Relaxed structures from a DFT study of MoO2Cl2 adsorbed on bare hexagonal La2O3(0001)

They can include metastable forms and reference structures, such as a clean host or a free molecule. Learned potentials proposed many of the starting structures, and made any amorphous part.

A slab (Cl2La36MoO56), relaxed in r2SCAN+rVV10 with the first 45 atoms held:
95
Lattice="11.7859 0 0 -5.893 10.2069 0 0 0 31" pbc="T T F"
O 1.963 1.134 5
O 5.891 1.134 5
O 9.82 1.134 5
O -0.001 4.536 5
O 3.927 4.536 5
O 7.856 4.536 5
O -1.966 7.938 5
O 1.963 7.938 5
O 5.891 7.938 5
La -0.001 2.267 5.603
La 3.928 2.267 5.603
La 7.856 2.267 5.603
La -1.965 5.67 5.603
La 1.963 5.67 5.603
La 5.892 5.67 5.603
La -3.93 9.072 5.603
La -0.001 9.072 5.603
La 3.928 9.072 5.603
O 3.926 0 7.106
O 7.855 0 7.106
O 11.784 0 7.106
O 1.962 3.402 7.106
O 5.891 3.402 7.106
O 9.819 3.402 7.106
O -0.002 6.805 7.106
O 3.926 6.805 7.106
O 7.855 6.805 7.106
La 1.96 1.131 8.585
La 5.888 1.131 8.585
La 9.817 1.131 8.585
La -0.005 4.533 8.585
La 3.924 4.533 8.585
La 7.853 4.533 8.585
La -1.969 7.936 8.585
La 1.96 7.936 8.585
La 5.888 7.936 8.585
O -0.004 2.265 9.241
O 3.924 2.265 9.241
O 7.853 2.265 9.241
O -1.968 5.668 9.241
O 1.96 5.668 9.241
O 5.889 5.668 9.241
O -3.933 9.07 9.241
O -0.004 9.07 9.241
O 3.924 9.07 9.241
O 1.964 1.067 10.986
O 5.913 1.149 11.015
O 9.782 1.149 11.019
O -2.004 7.957 10.993
O 5.925 7.951 10.997
O 3.928 4.548 11.111
O 7.842 4.523 11.054
O 0.012 4.564 11.068
O 1.959 7.891 11.092
La 3.897 2.222 11.677
La 0.011 2.255 11.698
La 7.851 2.258 11.677
La 1.956 5.64 11.735
La -1.971 5.697 11.69
La 5.906 5.715 11.671
La -3.929 9.063 11.693
La -0.028 9.077 11.706
La 3.943 9.085 11.668
O 1.953 3.063 13.063
O 4.088 0.027 13.234
O 11.664 0.064 13.162
O -1.905 3.446 13.21
O 5.85 3.359 13.243
O -3.886 6.783 13.17
O -0.262 7.017 13.23
O 4.124 6.997 13.153
O 1.93 10.105 13.224
O 1.993 5.58 14.377
La 2.081 7.905 14.545
La 4.021 4.499 14.56
La 9.832 1.124 14.703
La 1.931 1.206 14.699
La 5.848 1.281 14.729
La 7.84 4.532 14.657
La -0.108 4.551 14.741
La -2.067 7.863 14.721
La 5.849 7.947 14.693
O -3.976 9.107 15.081
O 7.867 2.274 15.219
O 3.884 2.349 15.294
O -2.066 5.64 15.307
O 5.887 5.671 15.265
O 3.897 9.062 15.348
O -0.034 2.309 15.352
O 0.151 9.129 15.573
Cl 0.764 6.697 16.987
O 5.472 0.715 17.364
O -1.837 8.562 17.404
Mo -0.256 9.21 17.364
Cl 0.949 8.988 19.295
